Relaxed structures: F-43m BP(100) on I4/mmm Rb2HgO2(001)

8 cells of BP(100) on 5 of Rb2HgO2(001), with [001] along [2-10]; the film is strained by +0.9% and +0.9% in the plane and −0.5% along its normal. The learned potential PET-MAD placed the film on the substrate, for up to three pairs of terminations. DFT then relaxed up to 6 Å on each side of the interface, with the rest of the substrate held and the rest of the film rigid, and the same atoms of each slab alone.

The interface (80 B, 15 Hg, 30 O, 80 P and 30 Rb atoms), relaxed in r2SCAN+rVV10:
235
Lattice="4.0872 8.1744 0 -8.1744 4.0872 0 0 0 60.48" pbc="T T F"
Rb -2.037 2.052 7.659
Rb -6.124 6.139 7.659
Rb -2.037 6.139 7.659
Rb 2.05 6.139 7.659
Rb -2.037 10.226 7.659
O -8.166 4.098 8.159
O -4.078 4.098 8.159
O 0.009 4.098 8.159
O -4.079 8.185 8.159
O 0.009 8.185 8.159
Hg 0.004 0.006 10.129
Hg -4.083 4.093 10.129
Hg 0.004 4.093 10.129
Hg -4.083 8.18 10.129
Hg 0.004 8.18 10.129
O 0 0 12.098
O -4.087 4.087 12.098
O 0 4.087 12.098
O -4.087 8.174 12.098
O 0 8.174 12.098
Rb -2.044 2.044 12.5
Rb -6.131 6.131 12.5
Rb -2.044 6.131 12.5
Rb 2.044 6.131 12.5
Rb -2.044 10.218 12.5
Rb 0 0 14.859
Rb -4.087 4.087 14.859
Rb 0 4.087 14.859
Rb -4.087 8.174 14.859
Rb 0 8.174 14.859
O -2.044 2.044 15.261
O -6.131 6.131 15.261
O -2.044 6.131 15.261
O 2.044 6.131 15.261
O -2.044 10.218 15.261
Hg -2.044 2.044 17.245
Hg -6.131 6.131 17.245
Hg -2.044 6.131 17.245
Hg 2.044 6.131 17.245
Hg -2.044 10.218 17.245
O -2.044 2.044 19.229
O -6.131 6.131 19.229
O -2.044 6.131 19.229
O 2.044 6.131 19.229
O -2.044 10.218 19.229
Rb 0 0 19.632
Rb -4.087 4.087 19.632
Rb 0 4.087 19.632
Rb -4.087 8.174 19.632
Rb 0 8.174 19.632
Rb -2.044 2.044 21.99
Rb -6.131 6.131 21.99
Rb -2.044 6.131 21.99
Rb 2.044 6.131 21.99
Rb -2.044 10.218 21.99
O -8.168 4.085 22.399
O -4.09 4.091 22.388
O -0.003 4.095 22.402
O -4.083 8.181 22.416
O -0.005 8.169 22.39
Hg -4.093 4.069 24.359
Hg 0 4.079 24.373
Hg -0.012 8.112 24.361
Hg -4.077 8.164 24.388
Hg -4.066 12.215 24.37
O -4.091 4.034 26.308
O 0.006 4.042 26.324
O -4.084 8.122 26.341
O -0.004 8.079 26.311
O -4.064 12.183 26.321
Rb -2.054 1.939 26.817
Rb -6.13 6.115 26.943
Rb 2.064 6.07 27.011
Rb -2.086 6.046 27.111
Rb -1.983 10.143 27.06
P -2 3.278 29.939
P -5.839 4.248 29.916
P 0.04 7.336 29.894
P -3.801 8.346 29.868
B -2.958 2.362 31.246
B -4.883 5.128 31.248
B -0.9 6.45 31.241
B -2.873 9.206 31.241
B -0.716 3.116 31.277
B -7.111 4.38 31.274
B 1.301 7.192 31.266
B -5.037 8.477 31.265
P -3.918 3.744 32.226
P -5.024 6.793 32.247
P -1.878 7.832 32.214
P 1.276 8.873 32.248
P -2.99 10.873 32.25
P 0.17 1.702 32.282
P -0.762 4.791 32.256
P 2.216 5.789 32.275
B -1.326 1.149 33.444
B -5.471 3.201 33.368
B -2.367 4.286 33.372
B 0.724 5.235 33.446
B -6.51 6.342 33.443
B -3.423 7.291 33.366
B -0.329 8.373 33.365
B -4.473 10.432 33.446
P -1.864 2.731 34.517
P -5.973 4.758 34.514
P -2.896 5.789 34.521
P 0.181 6.819 34.514
P -3.932 8.846 34.514
P -0.854 9.874 34.521
P 1.192 3.744 34.594
P 3.232 7.834 34.594
B -3.404 2.217 35.652
B -0.351 3.234 35.68
B -7.486 4.256 35.68
B -4.434 5.272 35.652
B -1.359 6.304 35.652
B 1.692 7.323 35.681
B -5.442 8.342 35.681
B -2.392 9.359 35.652
P 0.168 1.701 36.794
P -3.919 3.745 36.794
P -0.854 4.767 36.794
P 2.211 5.788 36.794
P -4.941 6.81 36.794
P -1.876 7.832 36.794
P 1.19 8.854 36.794
P -2.897 10.897 36.794
B -1.365 1.19 37.92
B -5.452 3.234 37.92
B -2.387 4.256 37.92
B 0.679 5.277 37.92
B -6.474 6.299 37.92
B -3.408 7.321 37.92
B -0.343 8.343 37.92
B -4.43 10.386 37.92
P -1.876 2.723 39.047
P 1.19 3.745 39.047
P -5.963 4.766 39.047
P -2.897 5.788 39.047
P 0.168 6.81 39.047
P 3.233 7.832 39.047
P -3.919 8.854 39.047
P -0.854 9.876 39.047
B -3.408 2.212 40.173
B -0.343 3.234 40.173
B -7.496 4.256 40.173
B -4.43 5.277 40.173
B -1.365 6.299 40.173
B 1.701 7.321 40.173
B -5.452 8.343 40.173
B -2.387 9.365 40.173
P 0.168 1.701 41.3
P -3.919 3.745 41.3
P -0.854 4.767 41.3
P 2.211 5.788 41.3
P -4.941 6.81 41.3
P -1.876 7.832 41.3
P 1.19 8.854 41.3
P -2.897 10.897 41.3
B -1.365 1.19 42.426
B -5.452 3.234 42.426
B -2.387 4.256 42.426
B 0.679 5.277 42.426
B -6.474 6.299 42.426
B -3.408 7.321 42.426
B -0.343 8.343 42.426
B -4.43 10.386 42.426
P -1.876 2.723 43.553
P 1.19 3.745 43.553
P -5.963 4.766 43.553
P -2.897 5.788 43.553
P 0.168 6.81 43.553
P 3.233 7.832 43.553
P -3.919 8.854 43.553
P -0.854 9.876 43.553
B -3.408 2.212 44.68
B -0.343 3.234 44.68
B -7.496 4.256 44.68
B -4.43 5.277 44.68
B -1.365 6.299 44.68
B 1.701 7.321 44.68
B -5.452 8.343 44.68
B -2.387 9.365 44.68
P 0.168 1.701 45.806
P -3.919 3.745 45.806
P -0.854 4.767 45.806
P 2.211 5.788 45.806
P -4.941 6.81 45.806
P -1.876 7.832 45.806
P 1.19 8.854 45.806
P -2.897 10.897 45.806
B -1.365 1.19 46.933
B -5.452 3.234 46.933
B -2.387 4.256 46.933
B 0.679 5.277 46.933
B -6.474 6.299 46.933
B -3.408 7.321 46.933
B -0.343 8.343 46.933
B -4.43 10.386 46.933
P -1.876 2.724 48.04
P -5.963 4.767 48.04
P 0.168 6.811 48.04
P -3.919 8.854 48.04
P 1.189 3.746 48.076
P -2.898 5.789 48.076
P 3.233 7.833 48.076
P -0.854 9.876 48.076
B -3.369 2.227 49.183
B -0.383 3.223 49.183
B -7.456 4.271 49.183
B -4.471 5.266 49.183
B -1.325 6.314 49.183
B 1.66 7.31 49.183
B -5.413 8.358 49.183
B -2.427 9.354 49.183
P 0.168 1.704 50.332
P -3.919 3.748 50.332
P -0.855 4.77 50.333
P 2.211 5.791 50.332
P -4.942 6.814 50.333
P -1.876 7.835 50.332
P 1.189 8.857 50.333
P -2.899 10.901 50.333
B -1.217 0.748 51.3
B -5.304 2.792 51.3
B -2.536 4.705 51.3
B 0.827 4.835 51.3
B -6.623 6.749 51.3
B -3.261 6.879 51.3
B -0.492 8.793 51.3
B -4.58 10.836 51.3
P 1.169 3.744 52.76
P -2.919 5.787 52.76
P 3.212 7.831 52.76
P -0.875 9.874 52.76

The strained slab of F-43m BP(100) alone (80 B and 80 P atoms), relaxed in r2SCAN+rVV10:
160
Lattice="4.0872 8.1744 0 -8.1744 4.0872 0 0 0 36" pbc="T T F"
P -2.056 3.254 6.619
P -6.144 5.297 6.619
P -0.014 7.342 6.62
P -4.099 9.384 6.62
B -2.993 2.358 7.945
B -0.77 3.099 7.946
B -7.081 4.402 7.945
B -4.859 5.143 7.946
B -0.951 6.445 7.945
B 1.273 7.187 7.946
B -5.036 8.489 7.946
B -2.813 9.23 7.945
P 0.104 1.677 8.952
P -3.983 3.721 8.951
P -0.796 4.783 8.951
P 2.148 5.765 8.951
P -4.882 6.827 8.952
P -1.939 7.809 8.952
P 1.249 8.871 8.952
P -2.839 10.914 8.951
B -1.348 1.129 10.147
B -5.436 3.173 10.147
B -2.396 4.272 10.068
B 0.695 5.217 10.146
B -6.483 6.316 10.069
B -3.392 7.26 10.147
B -0.352 8.36 10.068
B -4.439 10.403 10.068
P -1.874 2.709 11.216
P -5.962 4.753 11.216
P 0.169 6.797 11.215
P -3.918 8.84 11.215
P 1.197 3.714 11.261
P -2.89 5.757 11.261
P 3.239 7.799 11.26
P -0.847 9.844 11.261
B -3.397 2.192 12.366
B -0.346 3.209 12.367
B -7.485 4.235 12.366
B -4.434 5.253 12.367
B -1.353 6.279 12.367
B 1.696 7.296 12.367
B -5.44 8.323 12.367
B -2.39 9.34 12.367
P 0.171 1.679 13.495
P -3.916 3.723 13.495
P -0.851 4.745 13.495
P 2.215 5.766 13.495
P -4.938 6.788 13.495
P -1.873 7.81 13.495
P 1.193 8.832 13.495
P -2.894 10.875 13.495
B -1.362 1.168 14.621
B -5.449 3.212 14.621
B -2.383 4.234 14.621
B 0.682 5.255 14.621
B -6.471 6.277 14.621
B -3.405 7.299 14.621
B -0.34 8.321 14.621
B -4.427 10.364 14.621
P -1.872 2.701 15.748
P 1.193 3.723 15.748
P -5.96 4.745 15.748
P -2.894 5.766 15.748
P 0.171 6.788 15.748
P 3.236 7.81 15.748
P -3.916 8.832 15.748
P -0.851 9.854 15.748
B -3.405 2.19 16.874
B -0.34 3.212 16.874
B -7.492 4.234 16.874
B -4.427 5.256 16.874
B -1.362 6.277 16.874
B 1.704 7.299 16.874
B -5.449 8.321 16.874
B -2.383 9.343 16.874
P 0.171 1.679 18.001
P -3.916 3.723 18.001
P -0.851 4.745 18.001
P 2.215 5.766 18.001
P -4.938 6.788 18.001
P -1.873 7.81 18.001
P 1.193 8.832 18.001
P -2.894 10.875 18.001
B -1.362 1.168 19.127
B -5.449 3.212 19.127
B -2.383 4.234 19.127
B 0.682 5.255 19.127
B -6.471 6.277 19.127
B -3.405 7.299 19.127
B -0.34 8.321 19.127
B -4.427 10.364 19.127
P -1.872 2.701 20.254
P 1.193 3.723 20.254
P -5.96 4.745 20.254
P -2.894 5.766 20.254
P 0.171 6.788 20.254
P 3.236 7.81 20.254
P -3.916 8.832 20.254
P -0.851 9.854 20.254
B -3.405 2.19 21.38
B -0.34 3.212 21.38
B -7.492 4.234 21.38
B -4.427 5.256 21.38
B -1.362 6.277 21.38
B 1.704 7.299 21.38
B -5.449 8.321 21.38
B -2.383 9.343 21.38
P 0.171 1.679 22.507
P -3.916 3.723 22.507
P -0.851 4.745 22.507
P 2.215 5.766 22.507
P -4.938 6.788 22.507
P -1.873 7.81 22.507
P 1.193 8.832 22.507
P -2.894 10.875 22.507
B -1.362 1.168 23.633
B -5.449 3.212 23.633
B -2.383 4.234 23.633
B 0.682 5.255 23.633
B -6.471 6.277 23.633
B -3.405 7.299 23.633
B -0.34 8.321 23.633
B -4.427 10.364 23.633
P -1.872 2.702 24.741
P -5.96 4.745 24.741
P 0.171 6.789 24.741
P -3.916 8.833 24.741
P 1.193 3.724 24.777
P -2.894 5.767 24.777
P 3.236 7.811 24.777
P -0.851 9.854 24.777
B -3.366 2.205 25.884
B -0.38 3.201 25.884
B -7.453 4.249 25.884
B -4.467 5.245 25.884
B -1.322 6.292 25.884
B 1.663 7.288 25.884
B -5.409 8.336 25.884
B -2.424 9.332 25.884
P 0.171 1.682 27.033
P -3.916 3.726 27.033
P -0.852 4.748 27.034
P 2.215 5.769 27.033
P -4.939 6.792 27.034
P -1.873 7.813 27.033
P 1.192 8.835 27.034
P -2.895 10.879 27.034
B -1.214 0.726 28.001
B -5.301 2.77 28.001
B -2.533 4.684 28.001
B 0.83 4.813 28.001
B -6.62 6.727 28.001
B -3.257 6.857 28.001
B -0.489 8.771 28.001
B -4.576 10.814 28.001
P 1.172 3.722 29.461
P -2.915 5.765 29.461
P 3.215 7.809 29.461
P -0.872 9.852 29.461

The interface (80 B, 15 Hg, 30 O, 80 P and 30 Rb atoms), relaxed in r2SCAN+rVV10:
235
Lattice="4.0872 8.1744 0 -8.1744 4.0872 0 0 0 57.6" pbc="T T F"
Rb -2.037 2.052 7.143
Rb -6.124 6.139 7.143
Rb -2.037 6.139 7.143
Rb 2.05 6.139 7.143
Rb -2.037 10.226 7.143
O -8.166 4.098 7.644
O -4.078 4.098 7.644
O 0.009 4.098 7.644
O -4.079 8.185 7.644
O 0.009 8.185 7.644
Hg 0.004 0.006 9.613
Hg -4.083 4.093 9.613
Hg 0.004 4.093 9.613
Hg -4.083 8.18 9.613
Hg 0.004 8.18 9.613
O 0 0 11.582
O -4.087 4.087 11.582
O 0 4.087 11.582
O -4.087 8.174 11.582
O 0 8.174 11.582
Rb -2.044 2.044 11.984
Rb -6.131 6.131 11.984
Rb -2.044 6.131 11.984
Rb 2.044 6.131 11.984
Rb -2.044 10.218 11.984
Rb 0 0 14.343
Rb -4.087 4.087 14.343
Rb 0 4.087 14.343
Rb -4.087 8.174 14.343
Rb 0 8.174 14.343
O -2.044 2.044 14.745
O -6.131 6.131 14.745
O -2.044 6.131 14.745
O 2.044 6.131 14.745
O -2.044 10.218 14.745
Hg -2.044 2.044 16.729
Hg -6.131 6.131 16.729
Hg -2.044 6.131 16.729
Hg 2.044 6.131 16.729
Hg -2.044 10.218 16.729
O -2.044 2.044 18.713
O -6.131 6.131 18.713
O -2.044 6.131 18.713
O 2.044 6.131 18.713
O -2.044 10.218 18.713
Rb 0 0 19.116
Rb -4.087 4.087 19.116
Rb 0 4.087 19.116
Rb -4.087 8.174 19.116
Rb 0 8.174 19.116
Rb -2.044 2.044 21.474
Rb -6.131 6.131 21.474
Rb -2.044 6.131 21.474
Rb 2.044 6.131 21.474
Rb -2.044 10.218 21.474
O -0.003 0.003 21.871
O -4.086 4.091 21.869
O -0.001 4.085 21.894
O -4.087 8.17 21.861
O 0.003 8.174 21.865
Hg -4.085 4.104 23.838
Hg -4.086 8.155 23.83
Hg 0.001 8.171 23.834
Hg 4.069 8.18 23.839
Hg -0.005 4.078 23.864
O -4.089 4.105 25.795
O -0.006 4.079 25.824
O -4.087 8.15 25.786
O -0.008 8.172 25.79
O 4.062 8.172 25.796
Rb -2.065 10.216 26.237
Rb -2.067 2.072 26.316
Rb -6.127 6.099 26.344
Rb 2.03 6.103 26.28
Rb -2.02 6.152 26.398
B 0.313 3.766 29.517
B -3.776 5.79 29.568
B 2.373 7.837 29.555
B -1.727 9.897 29.597
P 0.862 2.1 29.747
P -6.368 3.395 29.732
P -3.204 4.125 29.719
P -0.234 5.434 29.727
P 2.928 6.171 29.743
P -4.329 7.461 29.729
P -1.176 8.225 29.727
P -2.281 1.324 29.756
B -0.706 1.716 30.975
B -4.786 3.761 30.963
B -1.725 4.783 30.961
B 1.339 5.805 30.965
B -5.816 6.825 30.968
B -2.751 7.849 30.964
B 0.311 8.866 30.97
B -3.764 10.917 30.969
P -0.188 0.186 32.099
P -4.276 2.23 32.095
P -1.219 3.251 32.093
P 1.853 4.273 32.093
P -5.306 5.291 32.093
P -2.232 6.317 32.09
P 0.822 7.334 32.095
P -3.265 9.379 32.095
B -2.747 2.74 33.227
B 0.318 3.761 33.222
B -6.833 4.781 33.228
B -3.768 5.805 33.22
B -0.705 6.824 33.226
B 2.36 7.847 33.223
B -4.793 8.87 33.227
B -1.726 9.891 33.222
P -2.237 1.206 34.352
P 0.829 2.228 34.352
P -6.324 3.248 34.352
P -3.26 4.273 34.352
P -0.194 5.292 34.352
P 2.871 6.315 34.352
P -4.281 7.336 34.351
P -1.215 8.358 34.352
B -0.705 1.716 35.482
B -4.792 3.76 35.482
B -1.726 4.782 35.482
B 1.339 5.804 35.482
B -5.813 6.825 35.482
B -2.748 7.847 35.482
B 0.317 8.869 35.482
B -3.77 10.913 35.482
P -0.194 0.184 36.608
P -4.281 2.227 36.608
P -1.216 3.249 36.608
P 1.85 4.271 36.608
P -5.303 5.293 36.608
P -2.237 6.315 36.608
P 0.828 7.336 36.608
P -3.259 9.38 36.608
B -2.748 2.738 37.735
B 0.317 3.76 37.735
B -6.835 4.782 37.735
B -3.77 5.804 37.735
B -0.705 6.826 37.735
B 2.361 7.847 37.735
B -4.792 8.869 37.735
B -1.726 9.891 37.735
P -2.237 1.206 38.861
P 0.828 2.227 38.861
P -6.324 3.249 38.861
P -3.259 4.271 38.861
P -0.194 5.293 38.861
P 2.872 6.315 38.861
P -4.281 7.336 38.861
P -1.216 8.358 38.861
B -0.705 1.716 39.988
B -4.792 3.76 39.988
B -1.726 4.782 39.988
B 1.339 5.804 39.988
B -5.813 6.825 39.988
B -2.748 7.847 39.988
B 0.317 8.869 39.988
B -3.77 10.913 39.988
P -0.194 0.184 41.114
P -4.281 2.227 41.114
P -1.216 3.249 41.114
P 1.85 4.271 41.114
P -5.303 5.293 41.114
P -2.237 6.315 41.114
P 0.828 7.336 41.114
P -3.259 9.38 41.114
B -2.748 2.738 42.241
B 0.317 3.76 42.241
B -6.835 4.782 42.241
B -3.77 5.804 42.241
B -0.705 6.826 42.241
B 2.361 7.847 42.241
B -4.792 8.869 42.241
B -1.726 9.891 42.241
P -2.237 1.206 43.367
P 0.828 2.227 43.367
P -6.324 3.249 43.367
P -3.259 4.271 43.367
P -0.194 5.293 43.367
P 2.872 6.315 43.367
P -4.281 7.336 43.367
P -1.216 8.358 43.367
B -0.705 1.716 44.494
B -4.792 3.76 44.494
B -1.726 4.782 44.494
B 1.339 5.804 44.494
B -5.813 6.825 44.494
B -2.748 7.847 44.494
B 0.317 8.869 44.494
B -3.77 10.913 44.494
P -0.194 0.184 45.62
P -4.281 2.227 45.62
P -1.216 3.249 45.62
P 1.85 4.271 45.62
P -5.303 5.293 45.62
P -2.237 6.315 45.62
P 0.828 7.336 45.62
P -3.259 9.38 45.62
B -2.748 2.739 46.746
B 0.316 3.761 46.743
B -6.835 4.782 46.746
B -3.771 5.804 46.743
B -0.704 6.826 46.746
B 2.36 7.848 46.743
B -4.791 8.87 46.746
B -1.727 9.892 46.743
P -2.235 1.203 47.865
P 0.828 2.234 47.865
P -6.322 3.247 47.865
P -3.259 4.278 47.865
P -0.191 5.29 47.865
P 2.872 6.321 47.865
P -4.279 7.334 47.865
P -1.215 8.365 47.865
B -0.705 1.72 49.004
B -4.792 3.763 49.004
B -1.725 4.782 49.005
B 1.339 5.807 49.004
B -5.812 6.825 49.005
B -2.749 7.851 49.004
B 0.319 8.869 49.005
B -3.769 10.912 49.005
P -1.086 3.293 50.199
P 1.728 4.232 50.191
P -5.173 5.337 50.199
P -2.359 6.276 50.191
P 0.957 7.38 50.199
P 3.772 8.319 50.191
P -3.13 9.424 50.199
P -0.315 10.363 50.191
B -2.746 2.744 50.469
B -6.833 4.787 50.469
B -0.702 6.831 50.469
B -4.789 8.874 50.469

The strained slab of F-43m BP(100) alone (80 B and 80 P atoms), relaxed in r2SCAN+rVV10:
160
Lattice="4.0872 8.1744 0 -8.1744 4.0872 0 0 0 34.56" pbc="T T F"
B 0.318 3.758 6.849
B -3.769 5.802 6.847
B 2.362 7.845 6.848
B -1.725 9.889 6.847
P -2.281 1.338 7.025
P 0.874 2.091 7.025
P -6.368 3.382 7.024
P -3.214 4.136 7.024
P -0.237 5.425 7.025
P 2.917 6.179 7.024
P -4.324 7.469 7.024
P -1.17 8.223 7.023
B -0.704 1.716 8.26
B -4.791 3.76 8.26
B -1.726 4.782 8.26
B 1.34 5.804 8.26
B -5.812 6.825 8.26
B -2.747 7.848 8.26
B 0.317 8.869 8.26
B -3.769 10.913 8.259
P -0.186 0.186 9.384
P -4.273 2.23 9.384
P -1.222 3.247 9.384
P 1.858 4.274 9.384
P -5.309 5.29 9.385
P -2.23 6.317 9.384
P 0.822 7.334 9.385
P -3.265 9.378 9.384
B -2.748 2.739 10.518
B 0.318 3.76 10.509
B -6.835 4.782 10.519
B -3.769 5.804 10.51
B -0.704 6.825 10.519
B 2.362 7.848 10.511
B -4.79 8.869 10.518
B -1.725 9.891 10.51
P -2.236 1.206 11.642
P 0.829 2.229 11.642
P -6.323 3.248 11.642
P -3.258 4.272 11.642
P -0.192 5.291 11.642
P 2.873 6.315 11.642
P -4.28 7.336 11.642
P -1.214 8.359 11.642
B -0.703 1.717 12.772
B -4.791 3.76 12.772
B -1.725 4.782 12.772
B 1.34 5.804 12.772
B -5.812 6.826 12.772
B -2.747 7.847 12.772
B 0.318 8.869 12.772
B -3.769 10.913 12.772
P -0.192 0.184 13.898
P -4.28 2.228 13.898
P -1.214 3.249 13.898
P 1.851 4.271 13.898
P -5.301 5.293 13.898
P -2.236 6.315 13.898
P 0.829 7.337 13.898
P -3.258 9.38 13.898
B -2.747 2.738 15.025
B 0.318 3.76 15.025
B -6.834 4.782 15.025
B -3.769 5.804 15.025
B -0.703 6.826 15.025
B 2.362 7.847 15.025
B -4.791 8.869 15.025
B -1.725 9.891 15.025
P -2.236 1.206 16.151
P 0.829 2.228 16.151
P -6.323 3.249 16.151
P -3.258 4.271 16.151
P -0.193 5.293 16.151
P 2.873 6.315 16.151
P -4.28 7.337 16.151
P -1.214 8.358 16.151
B -0.703 1.717 17.278
B -4.791 3.76 17.278
B -1.725 4.782 17.278
B 1.34 5.804 17.278
B -5.812 6.826 17.278
B -2.747 7.847 17.278
B 0.318 8.869 17.278
B -3.769 10.913 17.278
P -0.192 0.184 18.404
P -4.28 2.228 18.404
P -1.214 3.249 18.404
P 1.851 4.271 18.404
P -5.301 5.293 18.404
P -2.236 6.315 18.404
P 0.829 7.337 18.404
P -3.258 9.38 18.404
B -2.747 2.738 19.531
B 0.318 3.76 19.531
B -6.834 4.782 19.531
B -3.769 5.804 19.531
B -0.703 6.826 19.531
B 2.362 7.847 19.531
B -4.791 8.869 19.531
B -1.725 9.891 19.531
P -2.236 1.206 20.657
P 0.829 2.228 20.657
P -6.323 3.249 20.657
P -3.258 4.271 20.657
P -0.193 5.293 20.657
P 2.873 6.315 20.657
P -4.28 7.337 20.657
P -1.214 8.358 20.657
B -0.703 1.717 21.784
B -4.791 3.76 21.784
B -1.725 4.782 21.784
B 1.34 5.804 21.784
B -5.812 6.826 21.784
B -2.747 7.847 21.784
B 0.318 8.869 21.784
B -3.769 10.913 21.784
P -0.192 0.184 22.91
P -4.28 2.228 22.91
P -1.214 3.249 22.91
P 1.851 4.271 22.91
P -5.301 5.293 22.91
P -2.236 6.315 22.91
P 0.829 7.337 22.91
P -3.258 9.38 22.91
B -2.746 2.739 24.036
B 0.318 3.761 24.033
B -6.834 4.782 24.036
B -3.769 5.804 24.033
B -0.703 6.826 24.036
B 2.361 7.848 24.033
B -4.79 8.87 24.036
B -1.726 9.892 24.033
P -2.234 1.203 25.155
P 0.83 2.234 25.155
P -6.321 3.247 25.155
P -3.258 4.278 25.155
P -0.19 5.29 25.155
P 2.873 6.322 25.155
P -4.277 7.334 25.155
P -1.214 8.365 25.155
B -0.704 1.72 26.294
B -4.791 3.763 26.294
B -1.724 4.782 26.295
B 1.34 5.807 26.294
B -5.811 6.825 26.295
B -2.747 7.851 26.294
B 0.32 8.869 26.295
B -3.767 10.912 26.295
P -1.085 3.293 27.489
P 1.73 4.232 27.481
P -5.172 5.337 27.489
P -2.358 6.276 27.481
P 0.959 7.381 27.489
P 3.773 8.319 27.481
P -3.129 9.424 27.489
P -0.314 10.363 27.481
B -2.744 2.744 27.759
B -6.831 4.787 27.759
B -0.701 6.831 27.759
B -4.788 8.875 27.759
